Relaxed structures from a DFT study of an adlayer of NH2 on W(110)

They can include metastable forms and reference structures, such as a clean host or a free molecule. Learned potentials proposed many of the starting structures, and made any amorphous part.

A slab (H32N16W64), relaxed in rev-vdW-DF2 with the first 32 atoms held:
112
Lattice="10.9878 0 0 -3.6626 10.3594 0 0 0 22.5" pbc="T T F"
W 0 0 6
W 2.747 0 6
W 5.494 0 6
W 8.241 0 6
W -0.916 2.59 6
W 1.831 2.59 6
W 4.578 2.59 6
W 7.325 2.59 6
W -1.831 5.18 6
W 0.916 5.18 6
W 3.663 5.18 6
W 6.41 5.18 6
W -2.747 7.769 6
W 0 7.769 6
W 2.747 7.769 6
W 5.494 7.769 6
W 0.916 1.295 8.243
W 3.663 1.295 8.243
W 6.41 1.295 8.243
W 9.156 1.295 8.243
W 0 3.885 8.243
W 2.747 3.885 8.243
W 5.494 3.885 8.243
W 8.241 3.885 8.243
W -0.916 6.475 8.243
W 1.831 6.475 8.243
W 4.578 6.475 8.243
W 7.325 6.475 8.243
W -1.831 9.064 8.243
W 0.916 9.064 8.243
W 3.663 9.064 8.243
W 6.41 9.064 8.243
W 5.499 7.764 10.444
W 0 0.008 10.477
W 2.744 0.001 10.476
W 5.472 0.001 10.465
W -0.913 2.596 10.488
W 1.833 2.599 10.485
W 4.577 2.589 10.483
W 7.326 2.586 10.482
W -1.831 5.186 10.488
W 0.911 5.201 10.514
W 3.653 5.184 10.5
W 6.427 5.174 10.474
W 0.004 7.758 10.512
W 2.733 7.765 10.467
W 8.234 7.773 10.485
W 4.579 10.358 10.464
W 4.6 6.421 12.634
W 3.647 9.097 12.559
W 0.907 1.295 12.711
W 3.651 1.293 12.706
W 6.417 1.262 12.71
W 9.14 1.299 12.714
W 5.503 3.839 12.704
W 0.006 3.91 12.717
W 2.72 3.891 12.734
W 8.237 3.887 12.709
W -0.947 6.483 12.715
W 7.277 6.471 12.705
W -1.864 9.068 12.728
W 0.864 9.079 12.745
W 6.368 9.054 12.698
W 1.944 6.558 12.961
N 5.029 5.152 14.325
N 3.564 7.307 14.263
N 1.357 0.001 14.38
N 4.109 0.038 14.389
N 5.964 2.543 14.38
N 0.447 2.579 14.368
N 3.219 2.59 14.363
N 8.705 2.598 14.37
N -0.503 5.19 14.379
N 7.754 5.18 14.368
N -1.62 7.739 14.381
N 6.551 7.725 14.37
N 3.213 10.233 14.385
N 5.937 10.353 14.358
N 2.171 5.065 14.472
N 1.112 7.775 14.483
H 3.511 8.294 14.584
H 5.646 7.545 14.815
H 4.272 4.839 14.934
H -2.437 7.404 14.891
H 7.557 0.308 15.015
H 2.078 0.364 15.01
H 4.832 0.419 15.006
H 10.324 0.35 14.986
H -0.279 2.202 14.981
H 2.517 2.222 15.012
H 5.243 2.2 15.02
H 7.998 2.223 15.008
H 1.185 2.875 15.013
H 6.683 2.932 14.996
H 3.953 2.959 14.973
H 9.429 2.974 14.989
H 1.402 4.633 14.984
H -1.234 4.82 14.988
H 7.035 4.808 14.991
H 0.199 5.582 15.01
H 5.731 5.553 14.953
H 8.466 5.559 14.997
H 0.28 7.445 14.966
H -3.017 9.972 15.005
H -0.26 10.027 15.032
H 2.429 9.961 14.982
H 5.229 9.951 14.974
H 3.661 6.781 15.149
H 7.157 8.071 15.129
H -1.024 8.15 15.113
H 2.849 5.288 15.217
H 1.76 8.066 15.225

A slab (H32N16W64), relaxed in rev-vdW-DF2 with the first 32 atoms held:
112
Lattice="10.9878 0 0 -3.6626 10.3594 0 0 0 22.5" pbc="T T F"
W 0 0 6
W 2.747 0 6
W 5.494 0 6
W 8.241 0 6
W -0.916 2.59 6
W 1.831 2.59 6
W 4.578 2.59 6
W 7.325 2.59 6
W -1.831 5.18 6
W 0.916 5.18 6
W 3.663 5.18 6
W 6.41 5.18 6
W -2.747 7.769 6
W 0 7.769 6
W 2.747 7.769 6
W 5.494 7.769 6
W 0.916 1.295 8.243
W 3.663 1.295 8.243
W 6.41 1.295 8.243
W 9.156 1.295 8.243
W 0 3.885 8.243
W 2.747 3.885 8.243
W 5.494 3.885 8.243
W 8.241 3.885 8.243
W -0.916 6.475 8.243
W 1.831 6.475 8.243
W 4.578 6.475 8.243
W 7.325 6.475 8.243
W -1.831 9.064 8.243
W 0.916 9.064 8.243
W 3.663 9.064 8.243
W 6.41 9.064 8.243
W 2.728 0.005 10.485
W 5.475 0.005 10.485
W 8.222 0.004 10.485
W 10.969 0.005 10.485
W 1.821 2.585 10.477
W 4.568 2.585 10.477
W 7.315 2.585 10.477
W 10.062 2.585 10.477
W -1.82 5.184 10.478
W 0.927 5.184 10.478
W 3.674 5.184 10.478
W 6.421 5.184 10.478
W -2.728 7.765 10.482
W 0.019 7.765 10.482
W 2.766 7.765 10.482
W 5.513 7.765 10.482
W 0.855 1.322 12.727
W 3.602 1.322 12.726
W 6.349 1.322 12.727
W 9.096 1.322 12.726
W -0.006 3.884 12.719
W 2.741 3.884 12.719
W 5.488 3.884 12.72
W 8.235 3.884 12.719
W -0.852 6.447 12.719
W 1.895 6.447 12.719
W 4.642 6.447 12.719
W 7.389 6.447 12.718
W -1.828 9.061 12.691
W 0.918 9.061 12.691
W 3.666 9.061 12.691
W 6.412 9.061 12.691
N -3.201 9.057 14.341
N -0.454 9.057 14.341
N 2.293 9.057 14.341
N 5.04 9.057 14.341
N 2.174 1.291 14.351
N 4.921 1.291 14.351
N 7.668 1.291 14.351
N 10.415 1.291 14.351
N -2.166 6.464 14.352
N 0.581 6.465 14.352
N 3.328 6.464 14.352
N 6.075 6.465 14.352
N -0.026 3.831 14.831
N 2.721 3.831 14.831
N 5.469 3.831 14.831
N 8.216 3.831 14.83
H -0.559 2.203 14.853
H 2.189 2.204 14.853
H 4.935 2.203 14.854
H 7.684 2.204 14.853
H 0.621 5.572 14.856
H 3.368 5.572 14.856
H 6.115 5.572 14.856
H 8.861 5.572 14.856
H 2.091 0.543 15.046
H 4.838 0.542 15.045
H 7.585 0.543 15.046
H 10.331 0.543 15.045
H -2.079 7.219 15.039
H 0.669 7.22 15.039
H 3.416 7.219 15.039
H 6.162 7.219 15.039
H -0.509 8.249 14.964
H 2.239 8.249 14.964
H 4.985 8.249 14.964
H 7.732 8.249 14.964
H -3.149 9.871 14.957
H -0.403 9.871 14.957
H 2.345 9.871 14.957
H 5.091 9.872 14.957
H 0.799 3.489 15.328
H 3.546 3.491 15.328
H 6.291 3.488 15.329
H 9.04 3.492 15.328
H 7.679 4.449 15.438
H -0.558 4.452 15.439
H 2.187 4.45 15.44
H 4.935 4.451 15.44
